Relaxed surfaces of Sr2Ag3In (Cm)

Miller indices refer to the conventional cell with roughly a = 11.0 Å, b = 4.9 Å, c = 7.8 Å, beta = 132.0°. A slab's termination, or an adsorbate's site, needn't be the most stable one. Unless it was free, the lattice is the bulk crystal's, which may come from another functional.

A (11-2) slab (15 Ag, 5 In and 10 Sr atoms), relaxed in PBEsol with the first 8 atoms held:
30
Lattice="6.0017 0 0 2.6645 8.908 0 0 0 28.4509" pbc="T T F"
Ag 1.677 1.111 12.163
Ag 3.504 4.592 13.426
Ag 5.752 0.369 14.104
Sr 5.369 7.551 14.09
In 3.387 1.939 14.339
Sr 6.486 3.672 14.396
Ag 2.355 6.598 15.025
Ag 1.518 1.171 16.288
Ag 4.779 2.53 8.064
Sr 6.564 5.439 8.312
In 7.369 8.709 8.52
Ag 3.659 7.186 8.605
Sr 1.762 1.499 8.683
Ag 3.568 4.555 9.391
Ag 5.516 8.028 10.556
Sr 4.677 2.055 11.239
Ag 1.663 3.755 11.219
In 5.378 5.376 11.471
Sr 2.455 7.078 11.568
Sr 3.386 4.14 16.908
Ag 6.453 5.828 16.978
Sr 4.501 0.219 17.185
In 4.116 7.435 17.237
Ag 6.349 3.144 17.917
Ag 2.283 6.55 19.119
Ag 4.295 2.353 19.673
Sr 1.27 0.74 19.894
In 2.073 3.959 20.075
Sr 5.227 5.598 20.073
Ag 6.893 8.553 20.309

A (20-1) slab (9 Ag, 3 In and 6 Sr atoms), relaxed in PBEsol with the first 6 atoms held:
18
Lattice="4.8831 0 0 -2.4415 5.7273 0 0 0 29.6474" pbc="T T F"
Sr 0 2.725 13.173
Ag 2.442 5.081 13.315
Ag 2.442 0.427 14.273
Ag 2.442 3.013 15.378
In 0 4.07 16.274
Sr 0 0.666 16.475
Sr 2.442 2.422 7.691
Ag 0 4.726 8.069
Ag 0 0.1 8.714
Ag 0 2.612 9.904
In 2.442 3.745 10.789
Sr 2.442 0.342 10.995
Sr 2.442 3.044 18.618
Ag 0 5.409 18.842
Ag 0 0.862 19.746
Ag 0 3.389 20.948
In 2.442 4.54 21.649
Sr 2.442 1.121 21.968

A (001) slab (9 Ag, 3 In and 6 Sr atoms), relaxed in PBEsol with the first 6 atoms held:
18
Lattice="4.8831 0 0 -2.4415 5.4826 0 0 0 30.2956" pbc="T T F"
Sr 0 5.135 13.417
Ag 2.442 2.923 13.523
Ag 0 1.901 14.536
In 2.442 4.795 15.723
Ag 0 3.836 16.725
Sr 2.442 1.618 16.879
Sr 2.442 5.416 7.683
Ag 0 3.216 8.065
Ag 2.442 2.179 8.737
In 0 5.201 10.029
Ag 2.442 4.175 10.985
Sr 0 1.968 11.17
Sr 2.442 4.776 19.129
Ag 0 2.57 19.265
Ag 2.442 1.492 20.215
In 0 4.53 21.582
Ag 2.442 3.499 22.17
Sr 0 1.315 22.536

A (31-2) slab (15 Ag, 5 In and 10 Sr atoms), relaxed in PBEsol with the first 8 atoms held:
30
Lattice="6.226 0 0 -2.5685 8.7813 0 0 0 28.2352" pbc="T T F"
Ag -0.713 5.885 12.137
In 1.175 2.594 13.299
Ag 3.569 6.715 14.024
Sr 0.497 8.453 14.001
Sr 4.307 3.513 14.288
Ag 1.19 5.234 14.256
Ag -0.059 0.617 14.936
In -0.74 6.107 16.098
In 2.678 4.187 7.897
Sr 4.33 1.321 8.322
Sr -0.522 5.344 8.598
Ag -1.423 8.54 8.626
Ag 2.595 6.868 8.751
Ag 1.166 2.412 9.35
In 0.565 7.831 10.505
Ag -0.784 3.231 11.166
Sr 2.431 4.937 11.257
Ag 3.097 1.716 11.409
Sr 0.001 0.018 11.522
Sr 1.143 3.147 16.778
Ag 4.267 1.452 16.85
Sr 2.375 7.031 17.044
Ag -0.644 8.708 17.136
Ag 4.218 4.14 17.717
In 0.004 0.761 18.974
Ag 2.181 4.958 19.483
Ag -0.042 3.377 19.687
Sr -0.913 6.484 19.66
Sr 3.161 1.833 19.885
Ag 2.12 7.607 20.153

A (31-1) slab (15 Ag, 5 In and 10 Sr atoms), relaxed in PBEsol with the first 10 atoms held:
30
Lattice="6.226 0 0 -3.0498 8.5802 0 0 0 28.3581" pbc="T T F"
Sr 4.327 2.732 11.725
Ag 0.055 8.262 12.063
Ag 1.173 3.066 13.43
Sr 6.221 0.004 13.753
Ag 3.117 5.083 13.856
In 3.089 1.16 14.45
Sr 0.015 6.191 14.59
Ag 5.02 3.142 14.928
Ag 3.088 6.525 16.295
Sr 1.91 3.463 16.618
Ag 0.557 4.773 7.917
Sr 5.526 1.754 8.032
Ag 2.447 6.751 8.286
In 2.396 2.766 8.62
Sr -0.662 7.859 8.842
Ag 4.299 4.762 9.178
Ag 2.423 8.271 10.566
Sr 1.272 5.142 10.909
Ag 1.217 1.641 10.977
In -1.875 6.29 11.578
Ag -1.154 8.511 16.768
In -1.228 4.623 17.334
Sr 4.99 1.038 17.396
Ag 0.732 6.54 17.836
Ag 1.764 1.375 19.219
Ag 3.727 3.342 19.495
Sr 3.681 6.869 19.495
In 0.47 8.038 20.238
Sr 0.594 4.298 20.296
Ag 5.509 1.327 20.413

A (310) slab (15 Ag, 5 In and 10 Sr atoms), relaxed in PBEsol with the first 6 atoms held:
30
Lattice="7.6862 0 0 -3.6647 8.3833 0 0 0 25.6456" pbc="T T F"
Sr -0.139 0.563 12.451
In 5.147 3.155 12.815
Ag 2.33 5.949 12.816
Ag -2.435 5.961 12.795
Ag 2.259 3.117 12.883
Sr 3.659 0.149 13.195
Sr 3.75 0.467 7.837
In 1.357 2.913 7.944
Ag 6.234 2.938 8.194
Ag 1.411 5.699 8.235
Ag -1.373 5.753 8.191
Sr 3.977 8.29 8.46
Sr 3.836 4.619 10.032
Ag 2.264 1.703 10.432
Ag 5.239 1.684 10.439
Ag -1.443 7.278 10.516
In 1.492 7.295 10.487
Sr -0.047 4.271 10.794
Sr -0.122 4.784 14.766
Ag 1.258 1.828 15.182
Ag 5.984 1.775 15.16
In -2.517 7.409 15.189
Ag 2.282 7.365 15.236
Sr 3.648 4.379 15.643
Sr 3.552 0.633 17.129
Ag -1.568 5.93 17.379
Ag 1.242 5.95 17.376
Ag 6.012 3.123 17.556
In 1.074 3.161 17.733
Sr 7.325 0.021 17.935

A (010) slab (15 Ag, 5 In and 10 Sr atoms), relaxed in PBEsol:
30
Lattice="7.6862 0 0 0.3569 8.1558 0 0 0 25.1662" pbc="T T F"
In 5.438 5.849 7.606
Sr 3.898 0.934 7.84
Ag 1.471 3.236 7.819
Ag 2.656 5.721 7.791
Sr 0.358 8.125 7.786
Ag 6.357 3.238 7.89
Ag 2.69 7.235 10.128
Ag 5.629 7.234 10.126
Ag 6.274 1.67 10.169
In 1.481 1.762 10.18
Sr 4.02 4.076 10.197
Sr 0.229 4.934 10.2
Sr 3.892 0.816 12.583
Ag 6.38 3.117 12.583
Ag 1.653 3.205 12.583
Ag 2.635 5.834 12.583
In 5.546 5.837 12.583
Sr 8.037 8.143 12.583
Ag 6.274 1.67 14.997
In 1.481 1.762 14.986
Sr 4.02 4.076 14.969
Sr 0.229 4.934 14.966
Ag 2.69 7.235 15.038
Ag 5.629 7.234 15.04
Sr 3.898 0.934 17.326
Ag 1.471 3.236 17.347
Ag 6.357 3.238 17.276
Ag 2.656 5.721 17.375
Sr 0.358 8.125 17.381
In 5.438 5.849 17.56

A (111) slab (15 Ag, 5 In and 10 Sr atoms), relaxed in PBEsol with the first 12 atoms held:
30
Lattice="6.0017 0 0 2.7067 8.6946 0 0 0 28.7196" pbc="T T F"
Ag 2.985 1.068 11.79
Sr 5.808 6.235 11.846
Ag 1.059 3.101 12.22
In 2.709 6.449 13.566
Sr 4.013 3.357 13.928
Ag 6.842 8.495 14.021
Ag 7 4.429 14.723
Sr 1.115 0.902 14.779
Ag 5.074 6.462 15.154
In 4.017 1.116 16.499
Sr 8.028 6.718 16.861
Ag 2.148 3.161 16.955
In 3.2 8.308 7.683
Sr 4.736 5.398 8.034
Ag 4.825 1.681 8.356
Ag 7.664 6.313 8.918
Sr 1.787 2.784 9.006
Ag 5.697 8.359 9.221
In 4.722 3.17 10.637
Sr 8.683 8.685 11.024
Ag 2.834 5.142 11.099
Ag 5.01 7.796 17.625
Sr 5.156 4.247 17.67
Ag 0.375 1.049 18.055
In 2.032 4.455 19.622
Sr 3.415 1.337 19.778
Ag 6.242 6.572 19.755
Ag 6.407 2.345 20.456
Sr 3.237 7.495 20.563
Ag 4.629 4.446 20.705

A (130) slab (21 Ag, 7 In and 14 Sr atoms), relaxed in PBEsol with the first 16 atoms held:
42
Lattice="7.6862 0 0 -3.3078 12.475 0 0 0 26.4068" pbc="T T F"
In 5.504 6.713 11.339
Ag 2.616 6.636 11.355
Ag 6.351 4.046 11.872
Ag 1.587 4.07 11.867
Sr 3.883 1.79 12.322
Sr -0.006 0.954 12.489
In 1.839 11.19 12.936
Ag -1.049 11.113 12.951
Ag -2.078 8.547 13.463
Ag 2.687 8.523 13.468
Sr 0.218 6.267 13.918
Sr 4.016 5.431 14.085
Ag 6.28 3.115 14.547
In 1.482 3.192 14.532
Ag 2.33 0.525 15.064
Ag 5.252 0.549 15.059
Sr 4.373 12.429 7.93
In 1.636 10.319 8.189
Ag -1.122 10.035 8.369
Ag 5.378 7.626 8.756
Ag 2.599 7.758 8.821
Sr 0.233 5.443 9.232
Sr 4.039 4.498 9.327
In 1.516 2.308 9.663
Ag 6.375 2.22 9.804
Ag -0.969 12.111 10.244
Ag 1.952 12.19 10.238
Sr 4.204 9.819 10.803
Sr 0.309 8.961 10.986
Sr 4.252 10.769 15.401
Sr 0.325 9.901 15.623
Ag 2.533 7.489 16.104
In 5.325 7.581 16.31
Ag -1.287 5.008 16.6
Ag 1.514 4.976 16.614
Sr 3.922 2.783 17.014
Sr 0.027 1.901 17.226
Ag -0.895 12.124 17.674
In 1.868 12.14 17.833
Ag 2.795 9.542 17.909
Ag -2.056 9.703 18.034
Sr 0.301 7.293 18.436

A (10-1) slab (12 Ag, 4 In and 8 Sr atoms), relaxed in PBEsol with the first 8 atoms held:
24
Lattice="4.8831 0 0 0 8.1636 0 0 0 29.3576" pbc="T T F"
Ag 2.442 0.824 12.505
Ag 0 2.262 12.497
Sr 2.442 3.915 13.97
Sr 0 7.144 13.979
Ag 2.442 0.672 15.423
In 0 2.058 15.379
Ag 0 4.738 16.344
Ag 2.442 6.176 16.336
In 0 2.426 7.79
Ag 2.442 0.932 8.004
Ag 0 5.011 8.799
Ag 2.442 6.378 8.784
Sr 2.442 3.264 10.145
Sr 0 8.098 10.102
Ag 0 4.92 11.645
In 2.442 6.321 11.612
Sr 0 7.787 17.749
Sr 2.442 3.007 17.789
In 2.442 6.013 19.387
Ag 0 4.691 19.466
Ag 2.442 0.58 19.971
Ag 0 1.965 19.973
Sr 0 7.291 21.542
Sr 2.442 3.397 21.555

A (13-1) slab (21 Ag, 7 In and 14 Sr atoms), relaxed in PBEsol with the first 16 atoms held:
42
Lattice="8.1636 0 0 3.5778 11.7742 0 0 0 26.2451" pbc="T T F"
Ag 6.176 5.558 11.074
Sr 2.894 7.008 11.381
In 5.971 8.378 11.672
Ag 8.652 9.322 11.872
Sr 3.579 10.756 12.176
Ag 4.922 0.403 12.477
Ag 2.262 1.296 12.666
Sr 7.144 2.746 12.974
In 2.058 4.116 13.264
Ag 4.738 5.06 13.464
Sr 7.829 6.494 13.768
Ag 4.586 7.914 14.069
Ag 10.09 8.808 14.259
Sr 6.808 10.258 14.566
In 9.885 11.627 14.856
Ag 0.824 0.798 15.057
Ag 4.664 1.58 8.003
Ag 2.131 2.474 8.103
Sr 7.157 3.642 8.306
In 2.078 5.21 8.375
Ag 4.694 5.973 8.805
Sr 7.815 7.486 9.058
Ag 4.528 8.727 9.322
Ag 10.162 9.756 9.568
Sr 6.643 11.288 9.846
In 6.357 0.717 9.97
Ag 0.747 1.803 10.386
Sr 3.919 3.22 10.637
Ag 8.828 4.691 10.874
Sr 3.895 2.24 15.326
Ag 8.821 3.694 15.674
Ag 6.186 4.592 15.828
Sr 2.935 5.989 16.079
In 5.945 7.433 16.469
Ag 8.642 8.264 16.597
Sr 3.545 9.765 16.939
Ag 8.416 11.034 17.159
Ag 2.303 0.367 17.398
Sr 7.06 1.786 17.619
Ag 4.637 3.978 18.001
In 2.009 3.059 18.135
Sr 7.822 5.595 18.363

A (130) slab (42 Ag, 14 In and 28 Sr atoms), relaxed in PBEsol with the first 32 atoms held:
84
Lattice="12.9061 0 0 3.9399 14.8589 0 0 0 26.5735" pbc="T T F"
In 7.048 0.389 11.506
Ag 7.714 3.2 11.521
In 9.018 7.818 11.506
Ag 9.684 10.63 11.521
Ag 4.253 0.253 12.038
Ag 5.497 4.852 12.034
Ag 6.223 7.683 12.038
Ag 7.467 12.282 12.034
Sr 2.705 3.217 12.489
Sr 4.675 10.647 12.489
Sr 2.894 7.19 12.655
Sr 4.864 14.62 12.655
In 12.315 2.784 13.102
Ag 12.981 5.595 13.118
In 14.285 10.213 13.102
Ag 14.951 13.024 13.118
Ag 9.52 2.648 13.635
Ag 10.764 7.247 13.63
Ag 11.49 10.078 13.635
Ag 12.734 14.677 13.63
Sr 7.971 5.612 14.085
Sr 9.941 13.042 14.085
Sr 6.191 2.156 14.252
Sr 8.161 9.585 14.252
Ag 3.371 0.56 14.714
In 4.675 5.178 14.699
Ag 5.341 7.99 14.714
In 6.645 12.608 14.699
Ag 1.154 2.213 15.226
Ag 1.88 5.043 15.231
Ag 3.124 9.642 15.226
Ag 3.85 12.472 15.231
Sr 3.703 10.971 7.936
Sr 12.907 0.177 8.095
Sr 14.762 7.335 8.064
In 13.337 10.487 8.178
In 11.455 3.218 8.333
Ag 14.075 13.217 8.426
Ag 11.94 5.913 8.543
Ag 8.074 0.128 8.941
Ag 9.925 7.662 8.921
Ag 8.761 2.86 8.999
Ag 10.717 10.318 8.984
Sr 7.164 5.819 9.382
Sr 9.174 13.235 9.392
Sr 5.286 2.387 9.502
Sr 7.316 9.802 9.533
In 3.833 5.419 9.842
In 5.835 12.844 9.764
Ag 4.448 8.214 9.86
Ag 2.491 0.748 9.998
Ag 13.229 2.467 10.404
Ag 13.927 5.268 10.432
Ag 15.112 9.827 10.427
Ag 15.93 12.76 10.48
Sr 10.39 0.845 10.968
Sr 12.329 8.263 10.97
Sr 12.56 12.227 11.084
Sr 10.537 4.823 11.155
Sr 11.281 0.564 15.545
Sr 13.268 7.975 15.562
Sr 11.456 4.579 15.786
Sr 13.338 12.025 15.91
Ag 8.556 3.088 16.261
Ag 10.518 10.447 16.25
In 7.958 0.351 16.531
In 9.898 7.748 16.497
Ag 8.432 12.142 16.736
Ag 9.154 14.852 16.694
Ag 6.383 4.692 16.79
Ag 7.142 7.387 16.769
Sr 3.655 2.928 17.174
Sr 5.616 10.343 17.162
Sr 3.827 6.89 17.411
Sr 5.737 14.362 17.36
Ag 13.95 5.172 17.846
Ag 15.903 12.559 17.836
In 13.239 2.515 17.999
Ag 12.433 9.559 18.03
In 15.173 9.89 17.968
Ag 10.496 2.348 18.052
Ag 11.845 6.822 18.196
Ag 13.991 14.449 18.173
Sr 8.919 5.255 18.632
